Relaxed structures from a DFT study of In on Sn's site next to Nb on Sn's site in SnO2 (P42/mnm)

They can include metastable forms, forms that only their symmetry keeps from distorting, and reference structures, such as a clean host or a free molecule. Many lattices were held, and may come from another functional. Learned potentials proposed many of the starting structures, and made any amorphous part.

A supercell with the defect (1 In, 1 Nb, 80 O and 38 Sn atoms), relaxed in r2SCAN:
120
Lattice="9.5191 -4.7596 -6.4013 -4.7596 -9.5191 6.4013 -9.5191 4.7596 -6.4013" pbc="T T T"
O 0.945 -0.944 -11.024
Nb 0 0 -9.652
O 1.481 -3.335 -9.597
O -1.43 -1.431 -9.599
O -3.336 1.479 -9.597
O 0.909 -0.908 -8.055
O -3.836 -5.679 -8.005
O -0.913 -3.819 -8.01
O 3.844 -3.838 -7.996
Sn -2.382 -2.385 -8.002
Sn 2.387 -2.384 -8.006
O -3.826 -0.921 -8.014
O -5.693 0.925 -7.992
O -3.279 -8.036 -6.377
O -1.444 -6.195 -6.407
O 3.309 -6.216 -6.401
Sn -4.758 -4.767 -6.399
Sn 0.005 -4.753 -6.404
Sn 4.77 -4.765 -6.399
O -3.301 -3.308 -6.401
O 1.452 -3.293 -6.41
O 6.235 -3.316 -6.388
O -6.21 -1.459 -6.403
O -1.452 -1.452 -6.414
Sn -4.751 -0.011 -6.407
Sn 0 0 -6.41
O -3.297 1.445 -6.412
O -8.077 1.475 -6.389
O -0.925 -8.596 -4.786
O 3.836 -8.592 -4.803
Sn 7.124 -7.154 -4.807
Sn -7.166 -7.112 -4.792
Sn -2.365 -7.125 -4.807
Sn 2.38 -7.139 -4.803
O -3.836 -5.685 -4.788
O 0.924 -5.687 -4.803
O 5.685 -5.683 -4.786
O -5.685 -3.835 -4.806
O -0.921 -3.835 -4.801
O 3.835 -3.833 -4.813
Sn -7.139 -2.38 -4.802
Sn -2.377 -2.384 -4.798
Sn 2.381 -2.375 -4.805
O -8.593 -0.925 -4.806
O -3.83 -0.93 -4.805
O 0.926 -0.925 -4.821
O -5.673 0.907 -4.808
Sn -7.112 2.352 -4.792
O -5.704 -8.575 -4.623
O -1.423 -10.998 -3.196
Sn 0.017 -9.53 -3.201
Sn 4.753 -9.521 -3.202
O -3.329 -8.088 -3.198
O 1.458 -8.065 -3.2
O 6.217 -8.063 -3.199
O -6.24 -6.185 -3.196
O -1.457 -6.216 -3.199
O 3.302 -6.214 -3.2
Sn -9.525 -4.753 -3.199
Sn -4.763 -4.751 -3.199
Sn 0.007 -4.758 -3.202
Sn 4.743 -4.749 -3.201
O -8.067 -3.302 -3.201
O -3.305 -3.306 -3.195
O 1.477 -3.327 -3.214
O -10.974 -1.454 -3.195
O -6.211 -1.459 -3.202
O -1.459 -1.463 -3.209
Sn -9.515 -0.009 -3.199
Sn -4.753 -0.007 -3.199
Sn 0 0 -3.209
O -3.328 1.47 -3.213
O -5.668 -8.612 -1.653
O 0.948 -0.948 -1.678
Sn 2.387 -11.908 -1.608
O 0.934 -10.444 -1.59
O -0.933 -8.598 -1.613
O 3.836 -8.595 -1.596
Sn -7.146 -7.135 -1.605
Sn -2.377 -7.134 -1.6
Sn 2.38 -7.139 -1.6
O -8.604 -5.681 -1.594
O -3.847 -5.701 -1.608
O 0.924 -5.684 -1.596
O -10.447 -3.832 -1.6
O -5.689 -3.836 -1.599
O -0.923 -3.841 -1.604
Sn -11.908 -2.383 -1.594
Sn -7.139 -2.38 -1.599
Sn -2.371 -2.377 -1.594
Sn 2.373 -2.37 -1.608
O -8.59 -0.924 -1.598
O -3.832 -0.927 -1.6
O -1.463 -10.964 -0.011
O 3.317 -10.994 0.012
Sn -0.008 -9.508 -0.006
O -3.308 -8.067 -0.013
O 1.451 -8.06 -0.002
O -10.995 -6.203 0.013
O -6.211 -6.226 -0.009
O -1.458 -6.212 0.001
Sn -9.529 -4.754 0.002
Sn -4.765 -4.767 -0.003
Sn -0.002 -4.752 0.002
O -8.068 -3.303 0.001
O -3.316 -3.324 -0.006
O -1.481 -1.484 0.024
In 0 0 -0.029
O 0.914 -10.426 1.593
O -5.685 -8.595 1.58
O -0.93 -8.589 1.596
Sn -7.141 -7.145 1.596
Sn -2.383 -7.136 1.603
O -8.594 -5.687 1.588
O -3.839 -5.685 1.6
O -0.924 -3.834 1.613
O -1.431 -10.989 3.188
O -3.3 -8.057 3.193
O -6.236 -6.192 3.187
O -5.708 -8.572 4.723
